Relaxed structures from a DFT study of La on C's site in SiC (P63mc)

They can include metastable forms and reference structures, such as a clean host or a free molecule. Learned potentials proposed many of the starting structures, and made any amorphous part.

A periodic cell (C47LaSi48, charge +5, net moment 2 μB), relaxed in HSE06:
96
Lattice="0 0 10.0772 9.2335 5.3309 0 0 10.6619 0" pbc="T T T"
Si 0.002 5.34 0.004
Si 3.09 5.348 0.013
Si 6.146 5.315 0.006
Si 1.551 7.968 0.009
Si 4.589 7.986 0.014
Si 3.086 10.648 0.007
Si 6.144 10.677 0.012
Si 4.647 13.316 0.015
Si 7.684 13.298 0.01
Si 0.003 1.704 1.601
C 1.535 2.657 1.867
C 0.002 5.327 1.9
C 3.086 5.321 1.896
C 6.155 5.32 1.895
C 1.54 7.983 1.891
C 4.614 7.99 1.896
C 7.701 7.985 1.869
C 3.076 10.654 1.896
C 6.146 10.652 1.896
C 4.619 13.321 1.896
C 7.694 13.313 1.892
C 9.232 15.932 1.861
Si 4.619 4.432 2.518
Si 1.548 4.466 2.485
Si 0 7.108 2.518
Si 3.073 7.1 2.508
Si 6.13 7.085 2.493
Si 1.561 9.744 2.505
Si 4.611 9.763 2.519
Si 7.686 9.801 2.484
Si 3.1 12.419 2.492
Si 6.158 12.43 2.508
Si 7.67 15.075 2.505
La 9.187 7.558 4.18
C 1.541 4.423 4.42
C 4.627 4.442 4.417
C 0.002 7.091 4.413
C 3.057 7.098 4.397
C 6.134 7.085 4.398
C 1.563 9.743 4.404
C 4.601 9.774 4.414
C 7.698 9.768 4.414
C 3.108 12.419 4.401
C 6.178 12.429 4.398
C 7.675 15.079 4.406
Si 4.529 8.004 5.044
Si 4.716 13.335 5.042
Si 6.159 5.319 5.066
Si 0 5.355 5.081
Si 3.135 5.382 5.051
Si 1.54 7.953 5.052
Si 3.079 10.645 5.066
Si 6.104 10.707 5.055
Si 7.699 13.284 5.052
Si 0.006 10.277 5.199
Si 2.233 3.009 5.352
Si 6.956 8.378 5.375
C 0 5.334 6.941
C 3.083 5.331 6.933
C 6.156 5.326 6.937
C 1.542 7.981 6.927
C 4.602 7.988 6.933
C 3.079 10.656 6.937
C 6.149 10.67 6.938
C 4.623 13.323 6.927
C 7.692 13.313 6.927
C 1.539 2.661 6.976
C 7.702 7.989 6.981
C 0.001 10.63 6.994
Si 0.001 3.586 7.57
Si 3.153 3.593 7.632
Si 1.546 6.216 7.578
Si 4.624 6.221 7.578
Si 7.681 6.193 7.566
Si 0.001 8.816 7.585
Si 3.064 8.877 7.576
Si 6.086 8.921 7.625
Si 1.556 11.523 7.565
Si 7.687 11.549 7.579
Si 4.61 11.552 7.579
Si 6.172 14.209 7.573
C 0.003 3.549 9.456
C 3.123 3.57 9.48
C 1.547 6.201 9.461
C 4.625 6.22 9.462
C 7.699 6.211 9.461
C 0.002 8.812 9.453
C 3.068 8.88 9.461
C 6.114 8.901 9.48
C 1.535 11.545 9.46
C 7.691 11.531 9.463
C 4.609 11.551 9.463
C 6.167 14.209 9.459
Si 1.592 2.692 9.98
Si 7.642 8.022 9.98
Si -0.001 10.565 9.962

A periodic cell (C47LaSi48, charge +6, net moment 1 μB), relaxed in DD-RSH-CAM:
96
Lattice="0 0 10.0772 9.2335 5.3309 0 0 10.6619 0" pbc="T T T"
Si 1.559 7.98 0.001
Si 4.602 7.992 0.003
Si 6.154 10.684 0.002
Si 7.686 13.313 0.003
Si 0.019 1.785 1.805
C 1.568 2.68 1.868
C 4.621 2.671 1.879
C 0.005 5.332 1.888
C 3.087 5.329 1.879
C 6.162 5.332 1.891
C 1.544 7.993 1.882
C 4.623 8 1.887
C 7.692 8.005 1.89
C 0.009 10.651 1.89
C 3.083 10.663 1.888
C 6.157 10.665 1.883
C 7.703 13.327 1.887
Si 4.619 4.441 2.496
Si 1.548 4.468 2.478
Si 0.006 7.11 2.499
Si 3.084 7.104 2.479
Si 6.137 7.099 2.485
Si 1.569 9.753 2.486
Si 4.623 9.775 2.499
Si 7.694 9.807 2.486
Si 3.106 12.43 2.478
Si 6.157 12.443 2.479
Si 7.679 15.089 2.485
C 4.634 4.45 4.4
C 1.531 4.451 4.39
C 7.7 4.461 4.404
C 0.007 7.101 4.402
C 3.094 7.088 4.373
C 6.176 7.098 4.404
C 1.585 9.74 4.391
C 4.616 9.78 4.403
C 7.692 9.826 4.391
C 3.083 12.425 4.39
C 6.149 12.46 4.373
La 9.045 7.006 4.599
Si 3.145 5.377 5.042
Si 1.589 7.902 5.033
Si 4.54 8.012 5.042
Si 6.101 10.75 5.033
Si 7.673 13.249 5.042
Si 4.691 13.357 5.041
Si -0.001 5.348 5.065
Si 6.146 5.323 5.073
Si 3.094 10.65 5.065
Si 2.153 3.018 5.269
Si 6.967 8.455 5.325
Si 0.036 9.803 5.323
C 1.522 2.653 6.92
C 0.001 5.339 6.926
C 3.083 5.335 6.917
C 6.147 5.323 6.931
C 9.232 5.335 6.926
C 1.548 7.987 6.917
C 4.609 7.992 6.923
C 7.699 7.99 6.927
C 3.087 10.655 6.926
C 6.154 10.671 6.917
C 4.625 13.326 6.917
C 7.689 13.319 6.923
Si 3.148 3.592 7.601
Si 1.545 6.212 7.571
Si 4.62 6.223 7.574
Si 7.656 6.194 7.563
Si 0.002 8.802 7.621
Si 3.076 8.883 7.573
Si 6.088 8.924 7.622
Si 9.232 8.928 7.556
Si 1.577 11.524 7.556
Si 7.694 11.545 7.573
Si 4.615 11.555 7.571
Si 6.163 14.212 7.574
C 0.005 3.555 9.436
C 1.546 6.214 9.45
C 7.7 6.22 9.442
C 1.544 11.551 9.436
C 4.618 11.555 9.45
C 3.108 3.569 9.454
C 4.625 6.225 9.454
C 0.007 8.856 9.471
C 3.079 8.886 9.453
C 6.136 8.902 9.472
C 7.698 11.547 9.453
C 6.167 14.216 9.454
Si 1.578 2.686 9.976
Si 7.668 8.016 9.987
Si 0.006 10.625 9.987
Si 0.005 5.344 10.069
Si 3.087 5.349 10.074
Si 6.148 5.324 10.072
Si 3.093 10.656 10.069
Si 4.639 13.322 10.074

A periodic cell (C47LaSi48, charge +5), relaxed in DD-RSH-CAM:
96
Lattice="0 0 10.0772 9.2335 5.3309 0 0 10.6619 0" pbc="T T T"
Si 4.606 7.994 0.001
Si 7.689 13.316 0.001
Si 0.018 1.785 1.916
C 1.571 2.681 1.862
C 4.622 2.672 1.875
C 0.007 5.333 1.88
C 3.088 5.328 1.875
C 6.166 5.335 1.887
C 1.548 7.99 1.876
C 4.626 8.001 1.886
C 7.689 8.013 1.888
C 0.014 10.645 1.888
C 3.085 10.664 1.88
C 6.157 10.669 1.877
C 7.705 13.33 1.886
Si 4.622 4.443 2.494
Si 1.548 4.467 2.479
Si 0.009 7.11 2.499
Si 3.087 7.102 2.481
Si 6.143 7.101 2.493
Si 1.575 9.749 2.489
Si 4.625 9.777 2.499
Si 7.694 9.813 2.489
Si 3.105 12.431 2.478
Si 6.158 12.446 2.481
Si 7.685 15.093 2.492
C 1.533 4.46 4.387
C 4.638 4.452 4.394
C 7.699 4.455 4.408
C 0.013 7.103 4.4
C 3.105 7.08 4.373
C 6.168 7.1 4.407
C 1.623 9.702 4.383
C 4.622 9.785 4.401
C 7.679 9.875 4.384
C 3.092 12.422 4.387
C 6.148 12.472 4.373
La 8.983 6.969 4.792
Si 3.145 5.372 5.038
Si 1.604 7.898 5.03
Si 4.551 8.01 5.043
Si 6.105 10.765 5.03
Si 7.678 13.261 5.043
Si 4.687 13.36 5.038
Si 6.148 5.324 5.066
Si 3.098 10.645 5.056
Si 9.231 10.684 5.056
Si 2.151 3.016 5.254
Si 6.965 8.483 5.302
Si 0.062 9.791 5.299
C 1.519 2.652 6.912
C 3.082 5.332 6.914
C 6.144 5.322 6.928
C 1.553 7.978 6.917
C 4.603 7.991 6.925
C 7.681 7.995 6.925
C 3.085 10.653 6.921
C 6.148 10.681 6.917
C 9.232 10.669 6.921
C 4.622 13.326 6.914
C 7.685 13.315 6.925
C 9.228 15.98 6.924
Si 3.137 3.586 7.59
Si 1.546 6.209 7.567
Si 4.615 6.225 7.57
Si 7.653 6.193 7.565
Si 0.002 8.804 7.605
Si 3.075 8.877 7.569
Si 6.088 8.924 7.606
Si 9.227 8.926 7.553
Si 1.573 11.521 7.553
Si 7.688 11.548 7.569
Si 4.614 11.557 7.567
Si 6.162 14.208 7.57
C 0.004 3.554 9.432
C 3.102 3.565 9.449
C 1.546 6.212 9.446
C 7.703 6.221 9.442
C 1.542 11.55 9.431
C 4.615 11.556 9.446
C 4.625 6.224 9.452
C 0.009 8.857 9.463
C 3.079 8.886 9.45
C 6.138 8.902 9.464
C 7.698 11.547 9.45
C 6.165 14.216 9.451
Si 1.57 2.681 9.984
Si 7.672 8.016 9.997
Si 0.008 10.629 9.997
Si 0.004 5.342 10.065
Si 3.086 5.345 10.07
Si 6.15 5.325 10.069
Si 1.557 7.98 10.073
Si 3.091 10.657 10.065
Si 6.152 10.682 10.074
Si 4.635 13.323 10.069

A periodic cell (C47LaSi48, charge +4, net moment 1 μB), relaxed in DD-RSH-CAM:
96
Lattice="0 0 10.0772 9.2335 5.3309 0 0 10.6619 0" pbc="T T T"
C 1.579 2.686 1.829
C 7.667 8.018 1.836
C 0.008 10.623 1.835
C 4.624 2.671 1.873
C 0.004 5.324 1.879
C 3.088 5.33 1.873
C 6.167 5.335 1.881
C 1.543 7.987 1.874
C 4.619 8.001 1.879
C 3.076 10.665 1.879
C 6.152 10.666 1.875
C 7.701 13.323 1.879
Si 0.007 1.778 2.147
Si 1.55 4.45 2.471
Si 4.625 4.445 2.488
Si 0.005 7.102 2.491
Si 3.083 7.105 2.475
Si 6.151 7.111 2.478
Si 1.549 9.757 2.476
Si 4.615 9.777 2.491
Si 7.688 9.787 2.476
Si 3.092 12.442 2.471
Si 6.157 12.441 2.475
Si 7.697 15.095 2.477
C 7.684 4.446 4.392
C 1.539 4.468 4.383
C 4.636 4.451 4.39
C 0.009 7.097 4.394
C 3.092 7.098 4.369
C 6.154 7.092 4.391
C 1.592 9.736 4.381
C 4.614 9.784 4.395
C 7.692 9.833 4.381
C 3.103 12.423 4.383
C 6.156 12.451 4.369
Si -0.001 5.346 5.049
Si 3.141 5.385 5.03
La 9.141 7.059 4.96
Si 1.586 7.914 5.028
Si 4.547 8.013 5.036
Si 3.092 10.651 5.049
Si 6.11 10.74 5.028
Si 4.696 13.349 5.03
Si 7.677 13.255 5.036
Si 6.15 5.325 5.053
Si 2.236 3.065 5.276
Si 6.955 8.45 5.295
Si 0.027 9.796 5.294
C 1.535 2.662 6.918
C 3.081 5.338 6.91
C 6.145 5.322 6.92
C 1.552 7.978 6.912
C 4.599 7.991 6.918
C 7.673 8 6.937
C 3.085 10.654 6.917
C 6.148 10.68 6.913
C 9.232 10.669 6.917
C 4.626 13.323 6.91
C 7.684 13.313 6.917
C 9.228 15.97 6.936
Si 3.14 3.588 7.595
Si 1.546 6.211 7.565
Si 4.616 6.226 7.565
Si 7.651 6.192 7.577
Si 0 8.805 7.602
Si 3.074 8.876 7.566
Si 6.088 8.922 7.602
Si 9.23 8.93 7.569
Si 1.578 11.522 7.569
Si 7.687 11.547 7.566
Si 4.615 11.556 7.566
Si 6.164 14.208 7.565
C 0.003 3.552 9.434
C 3.101 3.565 9.443
C 1.544 6.21 9.445
C 4.623 6.225 9.447
C 7.698 6.219 9.44
C 3.075 8.885 9.447
C 7.695 11.544 9.447
C 1.541 11.55 9.433
C 4.613 11.555 9.445
C 6.165 14.215 9.447
C 0.006 8.857 9.451
C 6.136 8.9 9.451
Si 1.562 2.676 10.014
Si 7.675 8.01 10.018
Si 0.004 10.634 10.018
Si 0.002 5.335 10.064
Si 3.086 5.34 10.066
Si 6.153 5.327 10.065
Si 1.548 7.982 10.069
Si 4.607 7.997 10.071
Si 3.084 10.659 10.064
Si 6.15 10.674 10.069
Si 4.631 13.326 10.066
Si 7.693 13.315 10.071

A periodic cell (C47LaSi48, charge +3), relaxed in DD-RSH-CAM:
96
Lattice="0 0 10.0772 9.2335 5.3309 0 0 10.6619 0" pbc="T T T"
Si 6.165 5.342 0.009
Si 1.567 7.997 0.006
Si 4.623 8.014 0.009
Si 6.165 10.695 0.006
Si 7.707 13.334 0.009
C 4.668 2.7 1.843
C 1.683 2.755 1.764
C 3.129 5.367 1.843
C 0.055 0.052 1.936
C 0.025 5.353 1.868
C 6.194 5.359 1.908
C 1.575 8.01 1.885
C 4.656 8.025 1.892
C 7.763 8.027 1.936
C 3.104 10.682 1.868
C 6.181 10.695 1.885
C 7.734 13.356 1.892
Si 0.198 1.897 2.306
Si 1.593 4.509 2.45
Si 3.157 12.462 2.45
Si 4.644 4.464 2.488
Si 7.729 4.462 2.514
Si 0.033 7.124 2.499
Si 3.117 7.125 2.487
Si 6.184 7.138 2.515
Si 1.586 9.778 2.506
Si 4.642 9.803 2.5
Si 7.716 9.821 2.506
Si 6.185 12.473 2.487
C 1.58 4.531 4.345
C 3.171 12.44 4.346
C 4.627 4.454 4.384
C 0.018 7.11 4.4
C 3.113 7.082 4.378
C 6.106 7.128 4.439
C 1.641 9.697 4.396
C 4.623 9.798 4.401
C 7.675 9.905 4.398
C 6.147 12.491 4.378
C 7.685 15.062 4.439
Si 1.775 2.807 4.884
Si 4.654 2.7 5.019
Si 0.023 5.349 5.036
Si 3.122 5.354 5.019
La 8.596 6.747 4.966
Si 1.618 7.894 5.026
Si 3.1 10.682 5.036
Si 6.102 10.792 5.026
Si 6.107 5.309 5.074
Si 4.535 8.024 5.051
Si 7.674 13.254 5.05
Si 6.928 8.545 5.332
Si 0.091 9.74 5.33
C 1.483 2.64 6.782
C 4.618 2.67 6.893
C 0.001 5.338 6.91
C 3.078 5.338 6.893
C 6.139 5.327 6.939
C 1.545 7.984 6.923
C 4.586 8.005 6.94
C 3.078 10.669 6.91
C 6.142 10.683 6.924
C 7.681 13.308 6.94
C 7.622 8.022 6.981
C 9.213 15.928 6.981
Si 3.085 3.564 7.483
Si 9.225 8.909 7.526
Si 1.55 11.54 7.526
Si 1.548 6.209 7.554
Si 4.602 6.229 7.566
Si 7.64 6.194 7.623
Si 3.065 8.893 7.568
Si 6.081 8.926 7.645
Si 7.691 11.545 7.568
Si 4.606 11.572 7.555
Si 9.226 14.142 7.644
Si 6.152 14.207 7.566
C 1.553 0.912 9.417
C 0.022 3.564 9.417
C 3.11 3.578 9.364
C 6.183 3.572 9.449
C 1.556 6.23 9.438
C 4.641 6.243 9.449
C 4.629 11.568 9.438
C 7.714 6.236 9.483
C 0.022 8.886 9.5
C 3.089 8.901 9.452
C 6.162 8.912 9.501
C 7.709 11.561 9.452
Si 1.595 2.704 9.98
Si 4.636 2.686 10.035
Si 3.101 5.346 10.035
Si 0.03 0.021 10.075
Si 0.017 5.347 10.054
Si 7.722 8.021 10.075
Si 3.095 10.678 10.054

A periodic cell (C47LaSi48, charge +1, net moment 2 μB), relaxed in DD-RSH-CAM:
96
Lattice="0 0 10.0772 9.2335 5.3309 0 0 10.6619 0" pbc="T T T"
Si 3.099 5.347 0.014
Si 1.554 7.989 0.005
Si 4.615 8.011 0.001
Si 6.159 10.675 0.005
Si 4.643 13.334 0.014
Si 7.708 13.316 0.001
Si 0.059 1.808 1.576
C 1.615 2.708 1.869
C 0.018 5.326 1.881
C 3.093 5.346 1.897
C 6.154 5.327 1.884
C 1.549 7.996 1.89
C 4.613 8.014 1.887
C 7.672 8.009 1.854
C 0.002 10.632 1.854
C 3.084 10.676 1.881
C 6.163 10.667 1.89
C 4.639 13.329 1.897
C 7.709 13.312 1.887
Si 4.617 4.44 2.524
Si 1.559 4.465 2.531
Si 0.016 7.098 2.517
Si 3.086 7.115 2.534
Si 6.123 7.103 2.489
Si 1.564 9.77 2.5
Si 4.617 9.789 2.517
Si 7.706 9.794 2.5
Si 3.109 12.441 2.531
Si 6.168 12.438 2.534
Si 7.676 15.075 2.489
La 8.736 6.822 4.109
C 4.627 4.446 4.412
C 1.586 4.487 4.42
C 0.018 7.074 4.398
C 3.097 7.115 4.419
C 6.122 7.092 4.403
C 1.595 9.768 4.383
C 4.598 9.804 4.398
C 7.722 9.82 4.382
C 6.174 12.447 4.419
C 3.142 12.454 4.419
C 7.667 15.081 4.404
Si 0.033 5.32 5.042
Si 3.114 5.355 5.048
Si 3.087 10.692 5.042
Si 4.658 13.341 5.048
Si 1.7 2.756 5.148
Si 6.129 5.314 5.066
Si 1.557 7.953 5.051
Si 4.585 8.041 5.068
Si 6.129 10.694 5.052
Si 7.719 13.273 5.067
Si 7.002 8.437 5.359
Si 0.038 9.843 5.357
C 4.638 2.677 6.931
C 0.011 5.331 6.926
C 3.1 5.34 6.931
C 6.158 5.33 6.934
C 1.573 7.974 6.946
C 3.086 10.668 6.926
C 6.155 10.7 6.947
C 0.01 0.019 6.99
C 1.605 2.702 7.011
C 4.594 7.996 6.956
C 7.719 7.992 6.991
C 7.686 13.306 6.955
Si 1.568 0.91 7.551
Si 0.036 3.564 7.552
Si 3.135 3.584 7.577
Si 1.564 6.207 7.569
Si 4.617 6.233 7.572
Si 7.688 6.213 7.556
Si 0.012 8.827 7.568
Si 3.078 8.889 7.576
Si 6.113 8.92 7.567
Si 7.7 11.545 7.576
Si 4.621 11.575 7.57
Si 6.17 14.206 7.572
C 0.018 3.576 9.437
C 7.683 6.21 9.432
C 0.016 8.849 9.448
C 6.134 8.913 9.448
C 1.569 11.551 9.437
C 3.142 3.588 9.456
C 1.558 6.216 9.461
C 4.63 6.236 9.463
C 3.08 8.896 9.465
C 7.707 11.543 9.465
C 4.625 11.565 9.461
C 6.178 14.215 9.463
Si 1.605 2.701 9.994
Si 7.672 8.016 9.992
Si 0.008 10.629 9.992
Si 0.018 5.339 10.075
Si 6.154 5.328 10.07
Si 3.095 10.67 10.075

A periodic cell (C47LaSi48, net moment 1 μB), relaxed in DD-RSH-CAM:
96
Lattice="0 0 10.0772 9.2335 5.3309 0 0 10.6619 0" pbc="T T T"
Si 3.095 5.341 0.009
Si 1.553 7.997 0.004
Si 4.625 8.009 0
Si 6.165 10.67 0.004
Si 4.635 13.333 0.009
Si 7.712 13.325 0
Si 0.054 1.806 1.542
C 1.629 2.715 1.876
C 0.016 5.323 1.881
C 3.094 5.347 1.894
C 6.155 5.328 1.885
C 1.549 7.994 1.891
C 4.611 8.013 1.888
C 7.659 8.012 1.879
C 3.081 10.676 1.881
C 6.161 10.668 1.891
C 4.64 13.329 1.895
C 7.708 13.311 1.888
C 9.231 15.95 1.88
Si 4.617 4.44 2.52
Si 1.562 4.459 2.53
Si 0.014 7.096 2.515
Si 3.085 7.114 2.529
Si 6.122 7.107 2.494
Si 1.556 9.768 2.502
Si 4.616 9.788 2.515
Si 7.7 9.788 2.503
Si 3.105 12.448 2.53
Si 6.166 12.438 2.529
Si 7.679 15.073 2.494
La 8.726 6.817 4.085
C 4.622 4.442 4.409
C 1.582 4.488 4.42
C 0.017 7.08 4.396
C 3.097 7.111 4.417
C 6.118 7.088 4.41
C 1.598 9.766 4.387
C 4.604 9.799 4.396
C 7.722 9.823 4.387
C 3.14 12.45 4.42
C 6.171 12.449 4.417
C 7.662 15.079 4.41
Si 0.033 5.327 5.039
Si 3.108 5.352 5.046
Si 3.093 10.688 5.039
Si 4.653 13.338 5.047
Si 1.684 2.746 5.135
Si 6.124 5.311 5.064
Si 1.56 7.953 5.051
Si 4.585 8.037 5.068
Si 6.131 10.695 5.052
Si 7.716 13.276 5.067
Si 7.005 8.434 5.362
Si 0.037 9.846 5.361
C 0.012 5.34 6.916
C 3.099 5.339 6.929
C 6.154 5.328 6.927
C 1.572 7.98 6.947
C 3.094 10.664 6.916
C 6.159 10.696 6.948
C 4.636 13.338 6.929
C 0.011 0.019 6.992
C 1.602 2.7 6.999
C 4.601 7.996 6.956
C 7.718 7.993 6.992
C 7.69 13.311 6.956
Si 0.037 3.574 7.549
Si 1.577 11.569 7.549
Si 3.128 3.58 7.581
Si 1.563 6.211 7.569
Si 4.617 6.231 7.572
Si 7.683 6.21 7.557
Si 0.014 8.834 7.588
Si 3.083 8.888 7.577
Si 6.12 8.919 7.587
Si 7.702 11.549 7.577
Si 4.624 11.572 7.57
Si 6.169 14.206 7.573
C 0.021 3.6 9.414
C 7.665 6.2 9.415
C 1.591 11.542 9.415
C 3.132 3.583 9.454
C 1.558 6.222 9.461
C 4.628 6.233 9.462
C 0.018 8.867 9.462
C 3.087 8.894 9.466
C 6.151 8.905 9.462
C 4.631 11.562 9.461
C 7.709 11.55 9.466
C 6.175 14.214 9.462
Si 0.011 0.021 10.017
Si 1.572 2.683 10.013
Si 7.72 7.992 10.017
Si 0.019 5.339 10.069
Si 6.155 5.328 10.065
Si 3.096 10.671 10.069

A periodic cell (C47LaSi48, charge -1), relaxed in DD-RSH-CAM:
96
Lattice="0 0 10.0772 9.2335 5.3309 0 0 10.6619 0" pbc="T T T"
Si 3.094 5.34 0.014
Si 1.548 7.999 0.002
Si 6.164 10.666 0.003
Si 4.635 13.333 0.014
Si 0.047 1.802 1.539
C 1.626 2.713 1.882
C 0.018 5.321 1.874
C 3.093 5.349 1.899
C 6.153 5.327 1.881
C 1.548 7.997 1.89
C 4.609 8.013 1.886
C 7.654 8.011 1.865
C 3.081 10.68 1.874
C 6.163 10.666 1.89
C 4.642 13.328 1.9
C 7.707 13.309 1.887
C 9.228 15.946 1.865
Si 4.617 4.441 2.524
Si 1.562 4.459 2.534
Si 0.015 7.095 2.514
Si 3.082 7.12 2.542
Si 6.121 7.107 2.494
Si 1.554 9.776 2.501
Si 4.615 9.79 2.514
Si 7.706 9.782 2.501
Si 3.105 12.448 2.534
Si 6.171 12.433 2.543
Si 7.678 15.073 2.494
La 8.73 6.819 4.091
C 4.621 4.442 4.413
C 7.651 4.42 4.395
C 1.591 4.491 4.422
C 0.019 7.066 4.386
C 3.089 7.13 4.428
C 6.114 7.079 4.395
C 1.593 9.799 4.371
C 4.593 9.807 4.386
C 7.747 9.802 4.372
C 6.186 12.432 4.428
C 3.149 12.456 4.422
Si 0.035 5.323 5.032
Si 3.11 5.368 5.046
Si 3.09 10.693 5.031
Si 4.669 13.331 5.046
Si 1.691 2.75 5.135
Si 6.125 5.312 5.056
Si 1.527 7.98 5.065
Si 4.605 8.052 5.075
Si 6.138 10.654 5.066
Si 7.74 13.288 5.075
Si 6.986 8.439 5.37
Si 0.031 9.825 5.368
C 4.636 2.678 6.931
C 0.012 5.34 6.915
C 3.1 5.337 6.932
C 6.157 5.329 6.925
C 3.094 10.664 6.915
C 0.014 0.028 7.001
C 1.605 2.702 7
C 1.582 7.971 6.963
C 4.592 7.991 6.966
C 7.727 7.992 7.003
C 6.156 10.709 6.964
C 7.68 13.306 6.966
Si 0.036 3.573 7.547
Si 1.575 11.568 7.547
Si 3.129 3.581 7.583
Si 1.566 6.211 7.572
Si 4.617 6.233 7.574
Si 7.691 6.215 7.557
Si 0.016 8.837 7.556
Si 3.082 8.884 7.581
Si 6.123 8.919 7.557
Si 4.625 11.574 7.572
Si 7.698 11.551 7.582
Si 6.17 14.205 7.574
C 0.02 3.601 9.414
C 7.664 6.199 9.416
C 0.015 8.86 9.45
C 1.591 11.54 9.414
C 3.13 3.581 9.459
C 1.559 6.219 9.463
C 4.626 6.232 9.464
C 3.084 8.896 9.47
C 6.143 8.906 9.451
C 7.71 11.547 9.47
C 4.629 11.565 9.464
C 6.173 14.214 9.465
Si 0.009 0.009 10.009
Si 1.564 2.678 10.018
Si 7.71 7.996 10.008
Si 0.02 5.337 10.069
Si 6.154 5.328 10.065
Si 4.625 8.012 10.076
Si 3.095 10.672 10.069
Si 7.715 13.324 10.076

A periodic cell (C47LaSi48, charge -2, net moment 1 μB), relaxed in DD-RSH-CAM:
96
Lattice="0 0 10.0772 9.2335 5.3309 0 0 10.6619 0" pbc="T T T"
Si 3.073 5.328 0.002
Si 4.604 8.005 0.012
Si 6.142 10.669 0.013
Si 7.697 13.332 0.002
Si 9.164 7.147 1.663
C 7.575 8.069 1.843
C 1.593 2.688 1.896
C 4.634 2.68 1.882
C 3.082 5.338 1.888
C 6.161 5.346 1.877
C 1.537 7.973 1.883
C 4.595 7.998 1.896
C 0.01 10.603 1.895
C 9.224 10.649 1.877
C 3.085 10.657 1.879
C 6.142 10.682 1.897
C 7.691 13.32 1.887
Si 1.542 4.453 2.512
Si 4.624 4.456 2.516
Si 3.07 7.103 2.538
Si 6.13 7.12 2.529
Si 1.555 9.733 2.505
Si 4.617 9.771 2.523
Si 7.669 9.791 2.529
Si 3.117 12.441 2.504
Si 6.153 12.449 2.539
Si 9.224 12.425 2.515
Si 7.684 15.094 2.511
La 0.591 1.429 4.206
C 7.624 4.425 4.377
C 1.521 4.509 4.379
C 4.651 4.478 4.387
C 3.069 7.111 4.425
C 6.096 7.118 4.415
C 1.597 9.709 4.397
C 4.617 9.773 4.415
C 7.653 9.825 4.416
C 3.159 12.415 4.395
C 6.145 12.45 4.426
C 9.216 12.389 4.387
Si 6.155 5.356 5.03
Si 4.586 8.002 5.039
Si 9.211 10.649 5.03
Si 6.135 10.691 5.04
Si 4.639 2.723 5.08
Si 3.119 5.344 5.064
Si 1.503 7.944 5.078
Si 7.572 8.072 5.114
Si 3.098 10.647 5.059
Si 7.705 13.288 5.064
Si 2.275 3.125 5.349
Si 9.198 15.125 5.352
C 6.149 5.329 6.916
C 4.608 8.006 6.925
C 3.09 10.653 6.931
C 6.142 10.664 6.925
C 9.23 10.665 6.915
C 1.513 2.661 6.979
C 3.089 5.374 6.963
C 9.223 5.355 6.981
C 1.567 7.962 6.971
C 7.634 8.03 6.995
C 4.658 13.316 6.974
C 7.662 13.292 6.963
Si 3.116 3.58 7.549
Si 7.672 6.234 7.544
Si 9.211 8.895 7.545
Si 1.55 11.545 7.536
Si 9.229 14.168 7.548
Si 1.548 6.21 7.584
Si 4.619 6.242 7.569
Si 3.079 8.871 7.574
Si 6.112 8.909 7.576
Si 7.676 11.537 7.569
Si 4.628 11.555 7.575
Si 6.168 14.21 7.584
C 7.654 6.212 9.412
C 6.109 8.914 9.447
C 9.221 8.924 9.415
C 1.574 11.532 9.415
C 3.083 3.565 9.453
C 6.16 3.566 9.47
C 1.53 6.212 9.47
C 4.614 6.232 9.463
C 3.068 8.881 9.464
C 7.683 11.549 9.463
C 4.615 11.561 9.465
C 9.229 14.206 9.452
Si 1.508 2.649 10.046
Si 9.231 5.369 10.045
Si 7.678 8.006 10.018
Si 4.611 2.679 10.074
Si 6.15 5.342 10.071
Si 1.524 7.993 10.075
Si 3.083 10.658 10.067
Si 9.222 10.662 10.071

A periodic cell (C47LaSi48, charge +7), relaxed in DD-RSH-CAM:
96
Lattice="0 0 10.0772 9.2335 5.3309 0 0 10.6619 0" pbc="T T T"
Si 0.002 5.346 0.009
Si 6.142 5.321 0.009
Si 3.094 5.359 0.013
Si 1.559 7.969 0.012
Si 4.587 7.993 0.012
Si 3.094 10.653 0.009
Si 6.144 10.689 0.012
Si 4.651 13.323 0.013
Si 7.678 13.3 0.012
Si 9.228 7.104 1.439
C 1.537 2.663 1.858
C 4.619 2.669 1.895
C 0.001 5.329 1.903
C 3.084 5.328 1.895
C 6.155 5.328 1.902
C 1.536 7.992 1.894
C 4.617 7.999 1.894
C 7.694 7.995 1.86
C 0 10.66 1.859
C 3.079 10.661 1.903
C 6.152 10.658 1.894
C 7.699 13.323 1.894
Si 4.616 4.44 2.512
Si 1.545 4.463 2.478
Si -0.001 7.106 2.512
Si 3.077 7.107 2.493
Si 6.133 7.098 2.479
Si 1.554 9.755 2.478
Si 4.617 9.771 2.512
Si 7.689 9.793 2.478
Si 3.1 12.431 2.478
Si 6.156 12.436 2.493
Si 7.677 15.086 2.479
La 0.037 1.786 4.066
C 3.053 1.772 4.402
C 1.524 4.423 4.403
C 4.631 4.449 4.414
C 7.697 4.462 4.402
C 0 7.089 4.414
C 3.077 7.11 4.386
C 6.178 7.097 4.402
C 7.716 9.749 4.402
C 1.529 9.801 4.402
C 4.601 9.781 4.413
C 6.157 12.433 4.386
Si 3.141 5.385 5.046
Si 1.553 7.92 5.048
Si 4.541 8.022 5.048
Si 6.098 10.709 5.049
Si 7.68 13.245 5.048
Si 4.695 13.351 5.046
Si 0.003 5.335 5.081
Si 6.151 5.326 5.082
Si 3.084 10.659 5.081
Si 2.143 3.014 5.337
Si 7.113 8.325 5.325
Si 9.228 15.316 5.328
C 0.003 5.334 6.942
C 3.085 5.336 6.922
C 6.154 5.327 6.942
C 1.544 7.988 6.923
C 4.61 7.996 6.922
C 3.084 10.659 6.942
C 6.153 10.667 6.923
C 4.627 13.327 6.922
C 7.693 13.318 6.922
C 0.002 0.002 6.982
C 1.538 2.663 6.982
C 7.699 7.993 6.981
Si 0.003 3.592 7.573
Si 3.17 3.604 7.626
Si 1.546 6.211 7.579
Si 4.624 6.226 7.58
Si 7.663 6.199 7.574
Si 0.003 8.784 7.622
Si 3.071 8.884 7.58
Si 6.073 8.933 7.621
Si 1.576 11.53 7.573
Si 7.693 11.541 7.58
Si 4.615 11.557 7.579
Si 6.168 14.215 7.579
C 1.537 0.891 9.466
C 0.004 3.547 9.466
C 3.137 3.586 9.469
C 1.548 6.207 9.461
C 4.627 6.229 9.461
C 7.703 6.222 9.467
C 0.003 8.819 9.467
C 3.067 8.886 9.461
C 6.102 8.917 9.466
C 7.693 11.537 9.461
C 4.612 11.561 9.461
C 6.172 14.216 9.461
Si 1.621 2.711 9.962
Si 7.615 8.042 9.961
Si 0.002 10.567 9.962
